Relaxed structures: F-43m GaAs(111)A on P-3m1 SrZn2P2(0001)

4 cells of GaAs(111)A on 4 of SrZn2P2(0001), with [1-10] along [11-20]; the film is strained by +1.8% and +1.8% in the plane and −0.7% along its normal. The learned potential PET-MAD placed the film on the substrate, for up to three pairs of terminations. DFT then relaxed up to 6 Å on each side of the interface, with the rest of the substrate held and the rest of the film rigid, and the same atoms of each slab alone.

The interface (28 As, 28 Ga, 32 P, 16 Sr and 32 Zn atoms), relaxed in r2SCAN+rVV10:
136
Lattice="8.1361 0 0 -4.0681 7.0461 0 0 0 64" pbc="T T F"
Zn 2.032 1.176 7.329
Zn 6.1 1.176 7.329
Zn -0.002 4.699 7.329
Zn 4.066 4.699 7.329
P -0.003 2.349 7.676
P 4.065 2.349 7.676
P -2.037 5.872 7.676
P 2.031 5.872 7.676
Sr 4.066 0.001 9.742
Sr 8.134 0.001 9.742
Sr 2.032 3.524 9.742
Sr 6.1 3.524 9.742
P 2.033 1.174 11.678
P 6.101 1.174 11.678
P -0.001 4.697 11.678
P 4.067 4.697 11.678
Zn 0 2.349 12.341
Zn 4.068 2.349 12.341
Zn -2.034 5.872 12.341
Zn 2.034 5.872 12.341
Zn 2.034 1.174 14.184
Zn 6.102 1.174 14.184
Zn 0 4.697 14.184
Zn 4.068 4.697 14.184
P 0 2.349 14.851
P 4.068 2.349 14.851
P -2.034 5.872 14.851
P 2.034 5.872 14.851
Sr 0 0 16.802
Sr 4.068 0 16.802
Sr -2.034 3.523 16.802
Sr 2.034 3.523 16.802
P 2.034 1.174 18.753
P 6.102 1.174 18.753
P 0 4.697 18.753
P 4.068 4.697 18.753
Zn 0 2.349 19.42
Zn 4.068 2.349 19.42
Zn -2.034 5.872 19.42
Zn 2.034 5.872 19.42
Zn 2.034 1.174 21.263
Zn 6.102 1.174 21.263
Zn 0 4.697 21.263
Zn 4.068 4.697 21.263
P 0 2.349 21.93
P 4.068 2.349 21.93
P -2.034 5.872 21.93
P 2.034 5.872 21.93
Sr 0 0 23.881
Sr 4.068 0 23.881
Sr -2.034 3.523 23.881
Sr 2.034 3.523 23.881
P 2.034 1.174 25.832
P 6.102 1.174 25.832
P 0 4.697 25.832
P 4.068 4.697 25.832
Zn 0 2.349 26.499
Zn 4.068 2.349 26.499
Zn -2.034 5.872 26.499
Zn 2.034 5.872 26.499
Zn 2.034 1.174 28.342
Zn 6.102 1.174 28.342
Zn 0 4.697 28.342
Zn 4.068 4.697 28.342
P 4.066 2.349 29.006
P 0.009 2.35 29.006
P -2.031 5.869 28.998
P 2.037 5.863 29.006
Sr -2.033 3.53 30.942
Sr -4.059 7.04 30.937
Sr -0.01 7.039 30.94
Sr 2.034 3.52 30.998
P 6.1 1.166 32.701
P 2.031 1.188 33.002
P 0.01 4.685 33.01
P 4.054 4.686 33.001
Zn -2.035 5.871 33.45
Zn -0.122 2.27 33.508
Zn 4.191 2.273 33.501
Zn 2.038 5.996 33.492
Ga 2.051 1.376 35.618
Ga 0.131 4.687 35.615
Ga 3.938 4.668 35.618
As -0.177 2.314 36.075
As 4.297 2.279 36.072
As -2.038 5.932 36.134
As 2.029 6.157 36.078
Ga -0.013 2.36 38.526
Ga 4.071 2.36 38.523
Ga 2.029 5.888 38.522
Ga -2.039 5.891 38.596
As 4.07 0.018 39.333
As 8.122 0.018 39.333
As -2.04 3.535 39.333
As 2.029 3.535 39.307
Ga -0.016 0.027 41.779
Ga 4.052 0.027 41.779
Ga -2.05 3.55 41.779
Ga 2.018 3.55 41.779
As 2.018 1.201 42.57
As 6.086 1.201 42.57
As -0.016 4.724 42.57
As 4.051 4.724 42.57
Ga 2.018 1.201 45.019
Ga 6.086 1.201 45.019
Ga -0.016 4.724 45.019
Ga 4.052 4.724 45.019
As -0.017 2.376 45.809
As 4.051 2.376 45.809
As -2.051 5.899 45.809
As 2.018 5.899 45.809
Ga -0.016 2.375 48.258
Ga 4.052 2.375 48.258
Ga -2.05 5.898 48.258
Ga 2.018 5.898 48.258
As 4.052 0.027 49.049
As 8.12 0.027 49.049
As 2.017 3.55 49.049
As 6.086 3.55 49.049
Ga -0.016 0.027 51.498
Ga 4.052 0.027 51.498
Ga -2.05 3.55 51.498
Ga 2.018 3.55 51.498
As 6.086 1.194 52.218
As -0.01 4.727 52.217
As 4.045 4.728 52.218
As 2.017 1.201 52.473
Ga 6.084 1.046 54.643
Ga 0.121 4.811 54.64
Ga 3.908 4.811 54.641
Ga 2.013 1.214 55.102
As -0.145 2.453 55.501
As 4.173 2.452 55.497
As -2.054 5.766 55.493
As 2.014 5.904 55.732
Ga -2.055 3.561 56.696

The strained slab of F-43m GaAs(111)A alone (28 As and 28 Ga atoms), relaxed in r2SCAN+rVV10:
56
Lattice="8.1361 0 0 -4.0681 7.0461 0 0 0 34.56" pbc="T T F"
Ga 2.049 1.377 6.92
Ga 0.158 4.625 6.92
Ga 3.915 4.611 6.92
As 4.32 2.222 6.962
As -0.211 2.251 6.967
As -2.036 5.891 7.027
As 2.03 6.132 6.967
Ga 0.003 2.365 9.457
Ga 4.083 2.361 9.453
Ga -2.029 5.89 9.531
Ga 2.04 5.893 9.456
As -0.002 0.023 10.294
As 4.081 0.021 10.295
As -2.027 3.533 10.295
As 2.043 3.54 10.288
Ga 0 0.022 12.742
Ga 4.068 0.022 12.742
Ga -2.034 3.545 12.742
Ga 2.034 3.545 12.742
As 2.033 1.197 13.533
As 6.101 1.197 13.533
As -0.001 4.72 13.533
As 4.067 4.72 13.533
Ga 2.034 1.197 15.982
Ga 6.102 1.197 15.982
Ga 0 4.72 15.982
Ga 4.068 4.72 15.982
As -0.001 2.371 16.773
As 4.067 2.371 16.773
As -2.035 5.894 16.773
As 2.033 5.894 16.773
Ga 0 2.371 19.222
Ga 4.068 2.371 19.222
Ga -2.034 5.894 19.222
Ga 2.034 5.894 19.222
As -0.001 0.023 20.012
As 4.067 0.023 20.012
As -2.035 3.546 20.012
As 2.033 3.546 20.012
Ga 0 0.022 22.462
Ga 4.068 0.022 22.462
Ga -2.034 3.545 22.462
Ga 2.034 3.545 22.462
As 6.102 1.19 23.182
As 0.006 4.723 23.18
As 4.061 4.724 23.181
As 2.033 1.197 23.437
Ga 6.1 1.042 25.606
Ga 0.137 4.807 25.603
Ga 3.924 4.807 25.604
Ga 2.029 1.21 26.065
As -0.129 2.449 26.464
As 4.189 2.448 26.46
As -2.038 5.762 26.456
As 2.03 5.9 26.695
Ga -2.039 3.557 27.66

The interface (28 As, 28 Ga, 32 P, 16 Sr and 32 Zn atoms), relaxed in r2SCAN+rVV10:
136
Lattice="8.1361 0 0 -4.0681 7.0461 0 0 0 64" pbc="T T F"
Zn 2.032 1.176 7.069
Zn 6.1 1.176 7.069
Zn -0.002 4.699 7.069
Zn 4.066 4.699 7.069
P -0.003 2.349 7.416
P 4.065 2.349 7.416
P -2.037 5.872 7.416
P 2.031 5.872 7.416
Sr 4.066 0.001 9.482
Sr 8.134 0.001 9.482
Sr 2.032 3.524 9.482
Sr 6.1 3.524 9.482
P 2.033 1.174 11.418
P 6.101 1.174 11.418
P -0.001 4.697 11.418
P 4.067 4.697 11.418
Zn 0 2.349 12.081
Zn 4.068 2.349 12.081
Zn -2.034 5.872 12.081
Zn 2.034 5.872 12.081
Zn 2.034 1.174 13.924
Zn 6.102 1.174 13.924
Zn 0 4.697 13.924
Zn 4.068 4.697 13.924
P 0 2.349 14.591
P 4.068 2.349 14.591
P -2.034 5.872 14.591
P 2.034 5.872 14.591
Sr 0 0 16.542
Sr 4.068 0 16.542
Sr -2.034 3.523 16.542
Sr 2.034 3.523 16.542
P 2.034 1.174 18.494
P 6.102 1.174 18.494
P 0 4.697 18.494
P 4.068 4.697 18.494
Zn 0 2.349 19.16
Zn 4.068 2.349 19.16
Zn -2.034 5.872 19.16
Zn 2.034 5.872 19.16
Zn 2.034 1.174 21.003
Zn 6.102 1.174 21.003
Zn 0 4.697 21.003
Zn 4.068 4.697 21.003
P 0 2.349 21.67
P 4.068 2.349 21.67
P -2.034 5.872 21.67
P 2.034 5.872 21.67
Sr 0 0 23.622
Sr 4.068 0 23.622
Sr -2.034 3.523 23.622
Sr 2.034 3.523 23.622
P 2.034 1.174 25.573
P 6.102 1.174 25.573
P 0 4.697 25.573
P 4.068 4.697 25.573
Zn 0 2.349 26.24
Zn 4.068 2.349 26.24
Zn -2.034 5.872 26.24
Zn 2.034 5.872 26.24
Zn 2.034 1.174 28.083
Zn 6.102 1.174 28.083
Zn 0 4.697 28.083
Zn 4.068 4.697 28.083
P 0.003 2.354 28.741
P 4.07 2.35 28.741
P -2.03 5.866 28.754
P 2.034 5.865 28.756
Sr -0.005 0.035 30.661
Sr 4.065 0.039 30.697
Sr 2.033 3.495 30.714
Sr 6.101 3.498 30.712
P 4.064 4.807 32.577
P 2.007 1.17 32.702
P 6.112 1.169 32.691
P -0.007 4.678 32.835
Zn -2.018 5.925 33.062
Zn 2.009 5.923 33.069
Zn -0.007 2.314 33.196
Zn 4.064 1.458 33.866
As 4.065 3.777 34.637
Ga 4.062 0.402 36.066
Ga 2.338 3.973 36.483
Ga 5.791 3.963 36.475
Ga -0.001 0.466 36.849
As -0.001 2.912 36.972
As -1.992 6.294 37.195
As 1.99 6.311 37.211
As 4.066 2.538 37.484
Ga 0.008 2.816 39.581
Ga -2.019 6.32 39.674
Ga 2.037 6.322 39.682
Ga 4.076 2.798 39.834
As 2.044 1.624 40.484
As 6.112 1.624 40.484
As 0.01 5.147 40.484
As 4.078 5.147 40.484
Ga 2.044 1.624 42.933
Ga 6.112 1.624 42.933
Ga 0.01 5.147 42.933
Ga 4.078 5.147 42.933
As 0.01 0.45 43.724
As 4.078 0.45 43.724
As -2.024 3.973 43.724
As 2.044 3.973 43.724
Ga 0.01 0.45 46.173
Ga 4.078 0.45 46.173
Ga -2.024 3.973 46.173
Ga 2.044 3.973 46.173
As 0.01 2.798 46.964
As 4.078 2.798 46.964
As -2.024 6.322 46.964
As 2.044 6.322 46.964
Ga 0.01 2.799 49.413
Ga 4.078 2.799 49.413
Ga -2.024 6.322 49.413
Ga 2.044 6.322 49.413
As 2.044 1.624 50.203
As 6.112 1.624 50.203
As 0.01 5.147 50.203
As 4.078 5.147 50.203
Ga 2.054 1.613 52.664
Ga 6.088 1.613 52.663
Ga 4.072 5.147 52.655
Ga 0.002 5.165 52.663
As 4.071 0.449 53.436
As 0.003 0.471 53.46
As -2.012 3.96 53.459
As 2.02 3.962 53.457
Ga 4.064 0.449 55.888
Ga 2.477 4.225 55.861
Ga 5.672 4.219 55.862
Ga 4.069 6.988 55.863
As 4.071 2.75 56.937
As -1.992 6.341 56.938
As 1.991 6.344 56.932

The strained slab of F-43m GaAs(111)A alone (28 As and 28 Ga atoms), relaxed in r2SCAN+rVV10:
56
Lattice="8.1361 0 0 -4.0681 7.0461 0 0 0 35.84" pbc="T T F"
As 4.053 5.146 6.742
Ga -0.001 0.174 8.319
Ga -2.293 4.112 8.312
Ga 2.263 4.097 8.32
As -0.013 2.795 8.829
Ga 4.079 0.433 9.244
As 4.062 2.791 9.427
As -2.04 6.315 9.427
As 2.052 6.301 9.446
Ga -0.001 2.791 11.528
Ga 4.066 2.773 11.856
Ga -2.02 6.324 11.856
Ga 2.016 6.324 11.868
As 2.034 1.616 12.572
As 6.102 1.616 12.572
As 0 5.139 12.572
As 4.068 5.139 12.572
Ga 2.034 1.616 15.021
Ga 6.103 1.616 15.021
Ga 0 5.139 15.021
Ga 4.069 5.139 15.021
As 0 0.442 15.812
As 4.068 0.442 15.812
As -2.034 3.965 15.812
As 2.034 3.965 15.812
Ga 0 0.442 18.261
Ga 4.069 0.442 18.261
Ga -2.034 3.965 18.261
Ga 2.035 3.965 18.261
As 0 2.79 19.051
As 4.068 2.79 19.051
As -2.034 6.314 19.051
As 2.034 6.314 19.051
Ga 0 2.791 21.5
Ga 4.069 2.791 21.5
Ga -2.034 6.314 21.5
Ga 2.034 6.314 21.5
As 2.034 1.616 22.291
As 6.102 1.616 22.291
As 0 5.139 22.291
As 4.068 5.139 22.291
Ga 4.062 5.139 24.743
Ga 2.044 1.605 24.752
Ga 6.078 1.605 24.751
Ga -0.008 5.157 24.751
As 4.061 0.441 25.524
As -0.007 0.463 25.548
As -2.022 3.952 25.546
As 2.01 3.954 25.545
Ga 2.467 4.217 27.949
Ga 5.662 4.211 27.95
Ga 4.054 0.441 27.976
Ga 4.059 6.98 27.951
As 4.061 2.742 29.025
As -2.002 6.333 29.026
As 1.981 6.336 29.02
